Relaxed structures: P4/nmm SmSF(001) on P-4m2 AlInAs2(001) [zincblende (100)]

5 cells of SmSF(001) on 4 of AlInAs2(001), with [2-10] along [010]; the film is strained by −4.2% and −4.2% in the plane and +5.0% along its normal. The learned potential PET-MAD placed the film on the substrate, for up to three pairs of terminations. DFT then relaxed up to 6 Å on each side of the interface, with the rest of the substrate held and the rest of the film rigid, and the same atoms of each slab alone.

The interface (16 Al, 32 As, 30 F, 16 In, 30 S and 30 Sm atoms), relaxed in r2SCAN+rVV10:
154
Lattice="0 8.2796 0 -8.2796 0 0 0 0 57.6" pbc="T T F"
In -0.003 0.006 7.162
In -4.143 4.146 7.162
As -4.138 1.679 7.362
As 0 2.473 7.361
As -8.277 5.818 7.362
As -4.14 6.612 7.361
Al -6.209 2.067 8.789
Al -2.072 2.068 8.791
Al -6.212 6.207 8.791
Al -2.069 6.206 8.789
As -6.192 4.136 10.163
As -2.086 4.137 10.164
As -6.225 8.277 10.164
As -2.053 8.275 10.163
In -4.14 0 11.76
In 0 0 11.76
In -4.14 4.14 11.76
In 0 4.14 11.76
As -4.14 2.07 13.361
As 0 2.07 13.361
As -4.14 6.21 13.361
As 0 6.21 13.361
Al -6.21 2.07 14.71
Al -2.07 2.07 14.71
Al -6.21 6.21 14.71
Al -2.07 6.21 14.71
As -6.21 0 16.058
As -2.07 0 16.058
As -6.21 4.14 16.058
As -2.07 4.14 16.058
In -4.14 0 17.659
In 0 0 17.659
In -4.14 4.14 17.659
In 0 4.14 17.659
As -4.14 2.07 19.26
As 0 2.07 19.26
As -4.14 6.21 19.26
As 0 6.21 19.26
Al -6.21 2.07 20.608
Al -2.07 2.07 20.608
Al -6.21 6.21 20.608
Al -2.07 6.21 20.608
As -6.21 0 21.956
As -2.07 0 21.956
As -6.21 4.14 21.956
As -2.07 4.14 21.956
In -4.14 0 23.557
In 0 0 23.557
In -4.14 4.14 23.557
In 0 4.14 23.557
As -4.112 2.055 25.128
As -0.027 2.085 25.128
As -4.114 6.23 25.159
As -0.023 6.19 25.159
Al -6.209 2.071 26.427
Al -2.07 2.073 26.535
Al -6.208 6.21 26.482
Al -2.068 6.21 26.583
As -6.581 0.032 27.855
As -5.835 4.108 27.857
As -1.632 0.029 27.996
As -2.505 4.114 28.001
In -4.122 0.181 28.359
In -0.015 3.962 28.359
S -3.772 1.237 31.089
S -0.346 2.923 31.091
S -5.371 4.594 31.235
S -2.058 6.22 31.164
S -7.026 7.848 31.237
Sm -1.226 0.409 32.101
Sm -2.892 3.752 32.1
Sm -6.198 2.081 32.206
Sm -7.853 5.413 32.241
Sm -4.544 7.029 32.241
F -2.059 2.08 33.7
F -5.364 0.434 33.79
F -7.871 1.263 33.764
F -4.525 2.9 33.762
F -7.032 3.728 33.79
F -1.235 4.544 33.761
F -3.694 5.383 33.794
F -6.198 6.221 33.827
F -0.422 7.058 33.794
F -2.881 7.897 33.76
Sm -3.706 1.256 35.376
Sm -0.41 2.905 35.375
Sm -5.365 4.559 35.395
Sm -2.058 6.22 35.383
Sm -7.031 7.882 35.395
S -1.23 0.426 36.313
S -6.198 2.082 36.313
S -2.886 3.737 36.313
S -7.854 5.393 36.313
S -4.542 7.049 36.313
S -3.714 1.252 38.436
S -0.402 2.908 38.436
S -5.37 4.564 38.436
S -2.058 6.22 38.436
S -7.026 7.876 38.436
Sm -1.231 0.423 39.379
Sm -6.198 2.079 39.379
Sm -2.886 3.735 39.379
Sm -7.854 5.391 39.379
Sm -4.543 7.047 39.379
F -5.372 0.425 40.974
F -7.855 1.252 40.974
F -2.06 2.081 40.974
F -4.543 2.907 40.974
F -7.027 3.737 40.974
F -1.231 4.563 40.974
F -3.716 5.393 40.974
F -6.199 6.219 40.974
F -0.404 7.049 40.974
F -2.887 7.875 40.974
Sm -3.715 1.254 42.568
Sm -0.403 2.909 42.568
Sm -5.37 4.565 42.568
Sm -2.059 6.221 42.568
Sm -7.027 7.877 42.568
S -1.23 0.426 43.509
S -6.198 2.082 43.509
S -2.886 3.737 43.509
S -7.854 5.393 43.509
S -4.542 7.049 43.509
S -3.714 1.252 45.633
S -0.402 2.908 45.633
S -5.37 4.564 45.633
S -2.058 6.22 45.633
S -7.026 7.876 45.633
Sm -1.232 0.423 46.509
Sm -6.199 2.079 46.509
Sm -2.888 3.735 46.509
Sm -7.855 5.391 46.509
Sm -4.543 7.047 46.509
F -5.368 0.424 48.081
F -7.85 1.252 48.081
F -2.056 2.08 48.081
F -4.539 2.909 48.081
F -7.024 3.736 48.081
F -1.227 4.564 48.081
F -3.712 5.392 48.081
F -6.194 6.22 48.081
F -0.4 7.048 48.081
F -2.883 7.876 48.081
Sm -3.713 1.25 49.635
Sm -0.401 2.906 49.635
Sm -5.369 4.562 49.635
Sm -2.057 6.218 49.635
Sm -7.025 7.874 49.635
S -1.227 0.424 50.638
S -6.195 2.08 50.638
S -2.883 3.736 50.638
S -7.851 5.392 50.638
S -4.539 7.048 50.638

The strained slab of P4/nmm SmSF(001) alone (30 F, 30 S and 30 Sm atoms), relaxed in r2SCAN+rVV10:
90
Lattice="0 8.2796 0 -8.2796 0 0 0 0 33.6" pbc="T T F"
S -3.714 1.255 6.965
S -0.402 2.911 6.965
S -5.37 4.566 6.965
S -2.058 6.222 6.965
S -7.026 7.878 6.965
Sm -1.23 0.427 8
Sm -6.198 2.083 8
Sm -2.886 3.739 8
Sm -7.854 5.394 8
Sm -4.542 7.05 8
F -5.368 0.428 9.6
F -7.854 1.254 9.6
F -2.056 2.084 9.6
F -4.542 2.909 9.6
F -7.024 3.74 9.6
F -1.23 4.566 9.6
F -3.712 5.396 9.6
F -6.198 6.221 9.6
F -0.4 7.052 9.6
F -2.886 7.877 9.6
Sm -3.712 1.255 11.206
Sm -0.4 2.911 11.206
Sm -5.367 4.567 11.206
Sm -2.056 6.223 11.206
Sm -7.023 7.879 11.206
S -1.227 0.427 12.138
S -6.195 2.083 12.138
S -2.883 3.739 12.138
S -7.851 5.395 12.138
S -4.539 7.051 12.138
S -3.711 1.254 14.261
S -0.399 2.91 14.261
S -5.367 4.566 14.261
S -2.055 6.222 14.261
S -7.023 7.878 14.261
Sm -1.228 0.425 15.204
Sm -6.196 2.081 15.204
Sm -2.884 3.736 15.204
Sm -7.852 5.392 15.204
Sm -4.54 7.048 15.204
F -5.369 0.427 16.799
F -7.853 1.253 16.799
F -2.057 2.083 16.799
F -4.541 2.909 16.799
F -7.025 3.738 16.799
F -1.229 4.565 16.799
F -3.713 5.394 16.799
F -6.197 6.221 16.799
F -0.401 7.05 16.799
F -2.885 7.877 16.799
Sm -3.712 1.255 18.393
Sm -0.4 2.911 18.393
Sm -5.368 4.567 18.393
Sm -2.056 6.223 18.393
Sm -7.024 7.879 18.393
S -1.227 0.427 19.334
S -6.195 2.083 19.334
S -2.883 3.739 19.334
S -7.851 5.395 19.334
S -4.539 7.051 19.334
S -3.711 1.254 21.457
S -0.399 2.91 21.457
S -5.367 4.566 21.457
S -2.055 6.222 21.457
S -7.023 7.878 21.457
Sm -1.229 0.424 22.334
Sm -6.197 2.08 22.334
Sm -2.885 3.736 22.334
Sm -7.853 5.392 22.334
Sm -4.541 7.048 22.334
F -5.365 0.426 23.906
F -7.848 1.254 23.906
F -2.054 2.082 23.906
F -4.536 2.91 23.906
F -7.021 3.737 23.906
F -1.224 4.566 23.906
F -3.709 5.393 23.906
F -6.192 6.222 23.906
F -0.398 7.049 23.906
F -2.88 7.878 23.906
Sm -3.71 1.252 25.459
Sm -0.399 2.908 25.459
Sm -5.366 4.563 25.459
Sm -2.054 6.219 25.459
Sm -7.022 7.875 25.459
S -1.225 0.426 26.462
S -6.192 2.082 26.462
S -2.881 3.737 26.462
S -7.848 5.393 26.462
S -4.537 7.049 26.462
